Relaxed structures: amorphous Y0.6Ge0.4O1.24N0.31 on 4H-SiC

The learned potential PET-MAD made the insulator by melting and quenching. DFT then relaxed each cell, the stacks only partly.

A periodic stack with two interfaces, and hydrogen caps where the channel is cut (C120Ge16H24N14O59Si120Y24), relaxed in r2SCAN:
377
Lattice="9.2284 5.328 0 -9.2284 5.328 0 0 0 45.4601" pbc="T T T"
Si -0.017 10.626 -0.004
Si -1.542 7.96 0.058
C -0.025 1.763 0.601
C -4.602 4.434 0.615
C -1.545 4.402 0.622
C 1.547 4.385 0.629
C 4.583 4.408 0.648
C 7.626 4.408 0.627
C -6.146 7.079 0.617
C -3.067 7.076 0.649
C 0.008 7.066 0.625
C 3.059 7.074 0.557
C 6.125 7.094 0.63
C 1.539 9.737 0.608
Si -3.081 1.778 2.506
Si -0.004 1.775 2.5
Si -4.609 4.442 2.498
Si -1.541 4.433 2.502
Si 1.542 4.43 2.506
Si 4.606 4.435 2.509
Si 7.684 4.441 2.517
Si -6.148 7.104 2.496
Si -3.077 7.099 2.516
Si 0.004 7.097 2.514
Si 3.072 7.098 2.486
Si 1.544 9.761 2.501
C -1.538 0.888 3.142
C 1.538 0.888 3.142
C -6.152 3.552 3.142
C -3.076 3.552 3.142
C 0 3.552 3.142
C 3.076 3.552 3.142
C 6.152 3.552 3.142
C -4.614 6.216 3.142
C -1.538 6.216 3.142
C 1.538 6.216 3.142
C 4.614 6.216 3.142
C 0 8.88 3.142
Si -1.538 0.888 5.036
Si 1.538 0.888 5.036
Si -6.152 3.552 5.036
Si -3.076 3.552 5.036
Si 0 3.552 5.036
Si 3.076 3.552 5.036
Si 6.152 3.552 5.036
Si -4.614 6.216 5.036
Si -1.538 6.216 5.036
Si 1.538 6.216 5.036
Si 4.614 6.216 5.036
Si 0 8.88 5.036
C -3.076 1.776 5.666
C 0 1.776 5.666
C 3.076 1.776 5.666
C -7.69 4.44 5.666
C -4.614 4.44 5.666
C -1.538 4.44 5.666
C 1.538 4.44 5.666
C 4.614 4.44 5.666
C 7.69 4.44 5.666
C -3.076 7.104 5.666
C 0 7.104 5.666
C 3.076 7.104 5.666
Si -3.076 1.776 7.554
Si 0 1.776 7.554
Si 3.076 1.776 7.554
Si -7.69 4.44 7.554
Si -4.614 4.44 7.554
Si -1.538 4.44 7.554
Si 1.538 4.44 7.554
Si 4.614 4.44 7.554
Si 7.69 4.44 7.554
Si -3.076 7.104 7.554
Si 0 7.104 7.554
Si 3.076 7.104 7.554
C 0 0 8.178
C -4.614 2.664 8.178
C -1.538 2.664 8.178
C 1.538 2.664 8.178
C 4.614 2.664 8.178
C -6.152 5.328 8.178
C -3.076 5.328 8.178
C 0 5.328 8.178
C 3.076 5.328 8.178
C 6.152 5.328 8.178
C -1.538 7.992 8.178
C 1.538 7.992 8.178
Si 0 0 10.071
Si -4.614 2.664 10.071
Si -1.538 2.664 10.071
Si 1.538 2.664 10.071
Si 4.614 2.664 10.071
Si -6.152 5.328 10.071
Si -3.076 5.328 10.071
Si 0 5.328 10.071
Si 3.076 5.328 10.071
Si 6.152 5.328 10.071
Si -1.538 7.992 10.071
Si 1.538 7.992 10.071
C -3.076 1.776 10.702
C 0 1.776 10.702
C 3.076 1.776 10.702
C -7.69 4.44 10.702
C -4.614 4.44 10.702
C -1.538 4.44 10.702
C 1.538 4.44 10.702
C 4.614 4.44 10.702
C 7.69 4.44 10.702
C -3.076 7.104 10.702
C 0 7.104 10.702
C 3.076 7.104 10.702
H -3.076 1.776 11.772
H 0 1.776 11.772
H 3.076 1.776 11.772
H -7.69 4.44 11.772
H -4.614 4.44 11.772
H -1.538 4.44 11.772
H 1.538 4.44 11.772
H 4.614 4.44 11.772
H 7.69 4.44 11.772
H -3.076 7.104 11.772
H 0 7.104 11.772
H 3.076 7.104 11.772
H -3.076 1.776 15.632
H 0 1.776 15.632
H 3.076 1.776 15.632
H -7.69 4.44 15.632
H -4.614 4.44 15.632
H -1.538 4.44 15.632
H 1.538 4.44 15.632
H 4.614 4.44 15.632
H 7.69 4.44 15.632
H -3.076 7.104 15.632
H 0 7.104 15.632
H 3.076 7.104 15.632
C -3.076 1.776 16.702
C 0 1.776 16.702
C 3.076 1.776 16.702
C -7.69 4.44 16.702
C -4.614 4.44 16.702
C -1.538 4.44 16.702
C 1.538 4.44 16.702
C 4.614 4.44 16.702
C 7.69 4.44 16.702
C -3.076 7.104 16.702
C 0 7.104 16.702
C 3.076 7.104 16.702
Si 0 0 17.333
Si -4.614 2.664 17.333
Si -1.538 2.664 17.333
Si 1.538 2.664 17.333
Si 4.614 2.664 17.333
Si -6.152 5.328 17.333
Si -3.076 5.328 17.333
Si 0 5.328 17.333
Si 3.076 5.328 17.333
Si 6.152 5.328 17.333
Si -1.538 7.992 17.333
Si 1.538 7.992 17.333
C 0 0 19.227
C -4.614 2.664 19.227
C -1.538 2.664 19.227
C 1.538 2.664 19.227
C 4.614 2.664 19.227
C -6.152 5.328 19.227
C -3.076 5.328 19.227
C 0 5.328 19.227
C 3.076 5.328 19.227
C 6.152 5.328 19.227
C -1.538 7.992 19.227
C 1.538 7.992 19.227
Si -3.076 1.776 19.85
Si 0 1.776 19.85
Si 3.076 1.776 19.85
Si -7.69 4.44 19.85
Si -4.614 4.44 19.85
Si -1.538 4.44 19.85
Si 1.538 4.44 19.85
Si 4.614 4.44 19.85
Si 7.69 4.44 19.85
Si -3.076 7.104 19.85
Si 0 7.104 19.85
Si 3.076 7.104 19.85
C -3.076 1.776 21.738
C 0 1.776 21.738
C 3.076 1.776 21.738
C -7.69 4.44 21.738
C -4.614 4.44 21.738
C -1.538 4.44 21.738
C 1.538 4.44 21.738
C 4.614 4.44 21.738
C 7.69 4.44 21.738
C -3.076 7.104 21.738
C 0 7.104 21.738
C 3.076 7.104 21.738
Si -1.538 0.888 22.369
Si 1.538 0.888 22.369
Si -6.152 3.552 22.369
Si -3.076 3.552 22.369
Si 0 3.552 22.369
Si 3.076 3.552 22.369
Si 6.152 3.552 22.369
Si -4.614 6.216 22.369
Si -1.538 6.216 22.369
Si 1.538 6.216 22.369
Si 4.614 6.216 22.369
Si 0 8.88 22.369
C -1.538 0.888 24.262
C 1.538 0.888 24.262
C -6.152 3.552 24.262
C -3.076 3.552 24.262
C 0 3.552 24.262
C 3.076 3.552 24.262
C 6.152 3.552 24.262
C -4.614 6.216 24.262
C -1.538 6.216 24.262
C 1.538 6.216 24.262
C 4.614 6.216 24.262
C 0 8.88 24.262
Si -3.068 1.774 24.908
Si -0.001 1.778 24.884
Si 3.076 1.78 24.894
Si -4.613 4.442 24.893
Si -1.529 4.446 24.875
Si 1.539 4.439 24.905
Si 4.606 4.45 24.896
Si 7.682 4.437 24.918
Si -7.686 4.461 24.916
Si -3.075 7.109 24.888
Si 0.007 7.117 24.917
Si 3.074 7.111 24.915
C -0.004 1.782 26.737
C -1.505 4.477 26.734
C -3.042 1.778 26.791
C 3.092 1.8 26.79
C 1.54 4.435 26.785
C 7.654 4.426 26.827
C -7.677 4.529 26.834
C -4.59 4.451 26.787
C 4.578 4.469 26.776
C -3.082 7.116 26.77
C 3.076 7.144 26.797
C 0.026 7.157 26.818
Si -3.031 5.331 27.348
Si -0.067 0.039 27.426
Si -4.577 2.664 27.42
Si -1.492 2.722 27.385
Si 1.518 2.654 27.424
Si 4.617 2.713 27.36
Si -6.078 5.378 27.413
Si 0.035 5.367 27.395
Si 6.091 5.327 27.453
Si 3.039 5.375 27.458
Si -1.553 7.978 27.456
Si 1.572 8.095 27.47
O 1.463 2.488 29.042
O -4.446 2.678 29.011
O -1.327 2.823 28.996
O 4.633 2.783 29.03
O -2.952 5.311 28.993
O 0.059 5.415 29.023
O 5.916 5.29 29.08
O 2.925 5.439 29.064
O 8.966 5.43 29.059
O -1.662 7.816 29.113
O 1.629 8.366 29.076
O -5.852 5.512 29.162
Ge -2.066 6.378 30.104
Y -1.998 1.181 30.239
Ge -5.089 6.931 30.201
Y -7.811 5.732 30.394
Y 0.287 3.77 30.497
Y 1.368 6.877 30.616
Y -4.853 3.627 30.808
Y 4.073 5.127 30.894
O -3.668 6.378 31.119
N 2.849 2.038 31.295
O -2.694 3.13 31.339
N -0.855 6.061 31.348
O 3.505 7.121 31.37
O -0.087 1.641 31.512
O 1.821 4.939 31.522
O -6.807 4.437 31.936
N 6.14 5.846 32.24
Ge -2.927 2.217 32.839
Ge -0.814 7.025 32.929
N 0.91 7.614 32.935
Ge 3.045 2.459 33.048
O 3.903 4.06 33.084
Ge 0.182 1.696 33.32
Ge 1.528 9.257 33.413
N -2.268 7.902 33.514
N 1.426 2.889 33.736
O -8.889 5.27 33.654
N -3.867 3.488 33.8
Y 1.856 5.281 33.803
Y -3.351 5.931 33.811
O -1.405 2.318 33.874
Y 5.909 4.421 33.907
O -5.191 6.773 34.043
O -0.743 5.594 34.11
O 3.863 6.35 34.702
Ge 4.059 8.132 34.871
N 2.502 9.129 35.019
Y -2.285 3.313 35.847
O 1.535 5.9 35.861
O -2.815 5.661 36.083
O 7.74 6.129 36.138
Y -0.399 6.561 36.108
O -0.101 8.805 36.258
O -4.333 2.7 36.461
O -0.206 3.305 36.56
Ge 7.481 4.364 36.702
Ge 1.596 9.469 36.658
Ge -0.132 1.589 37.047
Y 3.335 6.309 37.045
N -7.956 5.799 37.313
Ge -3.268 5.756 37.819
N 2.229 8.23 37.923
O -2.539 4.185 38.188
O -0.405 6.115 38.243
O 2.516 4.597 38.329
O -4.942 5.636 38.409
O 5.035 5.938 38.537
O -1.376 9.672 38.519
O -2.838 7.295 38.55
N -0.887 1.896 38.707
Y -0.334 4.077 38.966
Y -3.047 2.287 39.349
Y 5.533 3.983 39.387
Y 0.473 0.367 39.51
Y -0.788 7.739 39.586
Ge 2.417 8.275 39.703
Ge 2.489 4.992 39.983
Ge -5.105 6.084 40.115
O 2.042 6.637 40.455
O 0.948 8.988 40.473
O -6.737 5.853 40.625
O -4.841 7.758 40.624
O -5.376 3.178 40.698
O -1.604 3.686 40.848
O 1.327 3.918 40.754
O 3.937 4.846 40.983
O -2.315 9.045 41.038
O -3.788 5.462 41.069
O 5.904 6.924 41.437
O -0.753 6.783 41.546
O 0.015 1.048 41.557
Y -0.101 3.219 42.346
Y -3.304 3.767 42.337
Y 7.335 5.482 42.346
Y 3.889 6.65 42.292
Y -3.016 7.204 42.285
Y 3.187 3.248 42.479
Y -7.685 4.822 42.465
Ge -0.053 6.827 43.128
N 0.059 5.196 43.744
O 1.382 7.894 43.67
N -4.471 7.961 43.728
O -1.685 2.65 43.768
O 1.54 2.58 43.792
O -4.673 2.735 43.805
O 3.054 5.188 43.752
O -6.151 5.284 43.809
O -2.997 5.382 43.795
N -0.205 10.459 43.804
O 5.861 5.403 43.853
O -1.408 7.852 43.851
Si -1.584 2.637 45.418
Si 1.546 2.612 45.439
Si -4.626 2.67 45.443
Si -6.131 5.317 45.423
Si -3.059 5.327 45.428
Si 3.064 5.269 45.4
Si 6.073 5.326 45.447
Si -4.583 7.97 45.402
Si 1.52 7.967 45.43
Si 0.011 5.251 45.451

A periodic stack with two interfaces, and hydrogen caps where the channel is cut (C120Ge16H24N14O59Si120Y24), relaxed in r2SCAN:
377
Lattice="9.2284 5.328 0 -9.2284 5.328 0 0 0 45.4475" pbc="T T T"
Si -1.553 2.647 0.04
Si 1.6 7.986 0.028
Si -3.061 5.313 0.099
Si 0.012 5.28 0.052
C 0.001 1.758 0.625
C -4.614 4.413 0.596
C 1.55 4.399 0.586
C 4.637 4.434 0.566
C -6.149 7.087 0.559
C -3.077 7.107 0.625
C 0.023 7.087 0.581
C 3.101 7.053 0.635
C -1.518 9.76 0.559
C -1.53 4.424 0.684
C 6.154 7.085 0.654
C 1.553 9.758 0.657
Si 0.002 1.772 2.509
Si -7.687 4.438 2.522
Si -4.62 4.434 2.509
Si -1.535 4.436 2.543
Si 1.542 4.429 2.499
Si 4.619 4.44 2.481
Si -6.153 7.098 2.486
Si -3.078 7.112 2.507
Si 0.008 7.104 2.502
Si 3.08 7.089 2.51
Si 6.147 7.098 2.527
Si -1.535 9.765 2.488
C -1.538 0.888 3.142
C 1.538 0.888 3.142
C -6.152 3.552 3.142
C -3.076 3.552 3.142
C 0 3.552 3.142
C 3.076 3.552 3.142
C 6.152 3.552 3.142
C -4.614 6.216 3.142
C -1.538 6.216 3.142
C 1.538 6.216 3.142
C 4.614 6.216 3.142
C 0 8.88 3.142
Si -1.538 0.888 5.036
Si 1.538 0.888 5.036
Si -6.152 3.552 5.036
Si -3.076 3.552 5.036
Si 0 3.552 5.036
Si 3.076 3.552 5.036
Si 6.152 3.552 5.036
Si -4.614 6.216 5.036
Si -1.538 6.216 5.036
Si 1.538 6.216 5.036
Si 4.614 6.216 5.036
Si 0 8.88 5.036
C -3.076 1.776 5.666
C 0 1.776 5.666
C 3.076 1.776 5.666
C -7.69 4.44 5.666
C -4.614 4.44 5.666
C -1.538 4.44 5.666
C 1.538 4.44 5.666
C 4.614 4.44 5.666
C 7.69 4.44 5.666
C -3.076 7.104 5.666
C 0 7.104 5.666
C 3.076 7.104 5.666
Si -3.076 1.776 7.554
Si 0 1.776 7.554
Si 3.076 1.776 7.554
Si -7.69 4.44 7.554
Si -4.614 4.44 7.554
Si -1.538 4.44 7.554
Si 1.538 4.44 7.554
Si 4.614 4.44 7.554
Si 7.69 4.44 7.554
Si -3.076 7.104 7.554
Si 0 7.104 7.554
Si 3.076 7.104 7.554
C 0 0 8.178
C -4.614 2.664 8.178
C -1.538 2.664 8.178
C 1.538 2.664 8.178
C 4.614 2.664 8.178
C -6.152 5.328 8.178
C -3.076 5.328 8.178
C 0 5.328 8.178
C 3.076 5.328 8.178
C 6.152 5.328 8.178
C -1.538 7.992 8.178
C 1.538 7.992 8.178
Si 0 0 10.071
Si -4.614 2.664 10.071
Si -1.538 2.664 10.071
Si 1.538 2.664 10.071
Si 4.614 2.664 10.071
Si -6.152 5.328 10.071
Si -3.076 5.328 10.071
Si 0 5.328 10.071
Si 3.076 5.328 10.071
Si 6.152 5.328 10.071
Si -1.538 7.992 10.071
Si 1.538 7.992 10.071
C -3.076 1.776 10.702
C 0 1.776 10.702
C 3.076 1.776 10.702
C -7.69 4.44 10.702
C -4.614 4.44 10.702
C -1.538 4.44 10.702
C 1.538 4.44 10.702
C 4.614 4.44 10.702
C 7.69 4.44 10.702
C -3.076 7.104 10.702
C 0 7.104 10.702
C 3.076 7.104 10.702
H -3.076 1.776 11.772
H 0 1.776 11.772
H 3.076 1.776 11.772
H -7.69 4.44 11.772
H -4.614 4.44 11.772
H -1.538 4.44 11.772
H 1.538 4.44 11.772
H 4.614 4.44 11.772
H 7.69 4.44 11.772
H -3.076 7.104 11.772
H 0 7.104 11.772
H 3.076 7.104 11.772
H -3.076 1.776 15.632
H 0 1.776 15.632
H 3.076 1.776 15.632
H -7.69 4.44 15.632
H -4.614 4.44 15.632
H -1.538 4.44 15.632
H 1.538 4.44 15.632
H 4.614 4.44 15.632
H 7.69 4.44 15.632
H -3.076 7.104 15.632
H 0 7.104 15.632
H 3.076 7.104 15.632
C -3.076 1.776 16.702
C 0 1.776 16.702
C 3.076 1.776 16.702
C -7.69 4.44 16.702
C -4.614 4.44 16.702
C -1.538 4.44 16.702
C 1.538 4.44 16.702
C 4.614 4.44 16.702
C 7.69 4.44 16.702
C -3.076 7.104 16.702
C 0 7.104 16.702
C 3.076 7.104 16.702
Si 0 0 17.333
Si -4.614 2.664 17.333
Si -1.538 2.664 17.333
Si 1.538 2.664 17.333
Si 4.614 2.664 17.333
Si -6.152 5.328 17.333
Si -3.076 5.328 17.333
Si 0 5.328 17.333
Si 3.076 5.328 17.333
Si 6.152 5.328 17.333
Si -1.538 7.992 17.333
Si 1.538 7.992 17.333
C 0 0 19.227
C -4.614 2.664 19.227
C -1.538 2.664 19.227
C 1.538 2.664 19.227
C 4.614 2.664 19.227
C -6.152 5.328 19.227
C -3.076 5.328 19.227
C 0 5.328 19.227
C 3.076 5.328 19.227
C 6.152 5.328 19.227
C -1.538 7.992 19.227
C 1.538 7.992 19.227
Si -3.076 1.776 19.85
Si 0 1.776 19.85
Si 3.076 1.776 19.85
Si -7.69 4.44 19.85
Si -4.614 4.44 19.85
Si -1.538 4.44 19.85
Si 1.538 4.44 19.85
Si 4.614 4.44 19.85
Si 7.69 4.44 19.85
Si -3.076 7.104 19.85
Si 0 7.104 19.85
Si 3.076 7.104 19.85
C -3.076 1.776 21.738
C 0 1.776 21.738
C 3.076 1.776 21.738
C -7.69 4.44 21.738
C -4.614 4.44 21.738
C -1.538 4.44 21.738
C 1.538 4.44 21.738
C 4.614 4.44 21.738
C 7.69 4.44 21.738
C -3.076 7.104 21.738
C 0 7.104 21.738
C 3.076 7.104 21.738
Si -1.538 0.888 22.369
Si 1.538 0.888 22.369
Si -6.152 3.552 22.369
Si -3.076 3.552 22.369
Si 0 3.552 22.369
Si 3.076 3.552 22.369
Si 6.152 3.552 22.369
Si -4.614 6.216 22.369
Si -1.538 6.216 22.369
Si 1.538 6.216 22.369
Si 4.614 6.216 22.369
Si 0 8.88 22.369
C -1.538 0.888 24.262
C 1.538 0.888 24.262
C -6.152 3.552 24.262
C -3.076 3.552 24.262
C 0 3.552 24.262
C 3.076 3.552 24.262
C 6.152 3.552 24.262
C -4.614 6.216 24.262
C -1.538 6.216 24.262
C 1.538 6.216 24.262
C 4.614 6.216 24.262
C 0 8.88 24.262
Si 0.002 1.778 24.879
Si 3.074 1.793 24.906
Si -7.685 4.437 24.917
Si -4.62 4.445 24.907
Si -1.543 4.444 24.886
Si 1.531 4.44 24.913
Si 4.611 4.438 24.896
Si 7.686 4.438 24.88
Si -3.076 7.109 24.868
Si 0.009 7.1 24.903
Si 3.076 7.102 24.91
Si 6.144 7.106 24.895
C -3.07 7.13 26.731
C -3.095 1.792 26.806
C -0.01 1.781 26.763
C 3.072 1.839 26.817
C -7.683 4.45 26.845
C 1.503 4.45 26.809
C 4.609 4.446 26.782
C 7.678 4.442 26.769
C -4.634 4.476 26.825
C -1.571 4.453 26.775
C 0.015 7.103 26.798
C 3.083 7.103 26.799
Si -1.545 2.677 27.343
Si -4.638 2.687 27.432
Si 4.656 2.69 27.416
Si 3.066 5.314 27.447
Si 6.132 5.331 27.394
Si 9.204 5.328 27.352
Si -6.158 5.412 27.442
Si -3.087 5.386 27.378
Si -1.519 7.983 27.351
Si 1.497 2.691 27.459
Si -0.046 5.327 27.457
Si 1.555 7.963 27.495
O -1.455 2.671 29.004
O 3.026 5.228 29.046
O 6.067 5.302 29.013
O 9.091 5.368 29.021
O -3.035 5.606 29.024
O -1.511 7.914 29.005
O -4.641 2.777 29.099
O -0.189 5.248 29.087
O -6.102 5.633 29.085
O -4.389 7.956 29.083
N 1.312 2.566 29.232
N 1.597 7.852 29.218
Ge -2.93 7.354 29.947
Ge -0.244 1.616 29.992
Ge 3.144 8.133 30.135
Ge 2.481 1.552 30.205
Y 1.477 5.577 30.445
Y -1.981 4.301 30.534
Ge 6.504 5.232 30.676
Y 0.452 9.235 30.788
O -6.534 4.225 31.109
O -2.48 8.81 31.11
O 1.061 0.949 31.196
N -1.583 1.172 31.216
O -2.816 6.367 31.457
O 3.124 6.951 31.456
O -5.629 7.319 31.507
O -3.669 3.725 31.682
O 5.183 5.372 31.815
O -0.32 3.803 31.879
O 0.316 7.125 31.891
Y -4.954 5.272 32.254
O 2.152 4.619 32.535
Y 5.132 7.315 32.823
O -0.374 9.591 32.797
Y 4.237 3.854 32.922
Y -1.515 7.858 33.102
Ge 0.686 3.958 33.294
Y -0.669 0.993 33.383
Y 1.792 6.916 33.489
O 3.292 8.696 33.532
O -2.4 2.115 34.17
O 0.929 2.451 34.194
O 3.82 5.967 34.252
O 0.346 5.277 34.371
N -3.365 8.701 34.437
O -4.827 5.646 34.485
Ge -5.788 4.251 35.044
O -0.015 7.769 35.061
N 8.166 5.302 35.571
Ge 6.448 4.531 35.817
N -7.365 4.732 35.82
Ge 0.14 9.342 35.941
Ge 4.017 6.519 35.952
N -4.885 3.087 36.141
Y -2.58 2.904 36.247
Y -3.671 6.749 36.241
Y 1.574 1.714 36.317
O -2.094 5.083 36.272
O 2.303 6.55 36.534
Y -0.005 5.805 36.553
N 5.483 5.853 36.74
O -5.699 6.99 36.997
O -2.575 8.528 37.015
O 0.907 3.822 37.206
Y 2.483 8.511 37.633
O 0.268 8.926 37.717
O -2.37 2.843 38.446
O -3.513 6.383 38.545
O 1.183 1.586 38.566
O -0.648 6.346 38.691
Ge 1.358 3.373 38.879
Y -2.103 8.091 39.066
O 3.792 7.649 39.224
O -6.766 4.657 39.334
Y -5.583 6.713 39.264
Y 5.786 6.532 39.399
O 3.013 3.52 39.453
Y -2.27 4.772 39.463
O 7.243 4.984 39.649
Y 0.214 10.462 39.703
N 0.299 4.119 40.147
Ge -5.807 3.569 40.446
O -4.456 4.707 40.63
Y 0.422 6.519 40.647
O -0.539 8.507 40.701
O -3.695 8.062 41.041
O 1.16 4.428 41.339
O -2.621 2.262 41.401
O 0.365 1.07 41.515
O 4.968 5.588 41.515
N -1.599 5.674 41.461
O -6.296 6.912 41.605
N 2.296 8.149 41.596
Y 3.424 3.894 42.006
Y -2.196 9.376 42.021
Y -0.542 3.142 42.192
Y -4.293 6.225 42.318
Ge 5.57 6.857 42.671
Ge -7.612 6.198 42.815
Ge -1.453 6.188 43.136
Ge 2.684 8.473 43.326
N -6.235 5.12 43.621
O 1.438 2.502 43.711
O 4.577 2.661 43.723
O 3.03 5.187 43.734
O 6.274 5.5 43.747
N -1.52 7.892 43.661
N 4.492 7.909 43.694
O -0.115 5.206 43.835
O -9.013 5.324 43.79
O -1.689 2.647 43.889
O -2.953 5.365 43.892
Si 3.082 5.285 45.342
Si 1.519 2.624 45.409
Si -9.187 5.315 45.416
Si -6.158 5.296 45.408
Si 6.18 5.346 45.428
Si 4.637 7.941 45.441
Si -4.608 7.992 45.366
Si -1.528 7.981 45.387
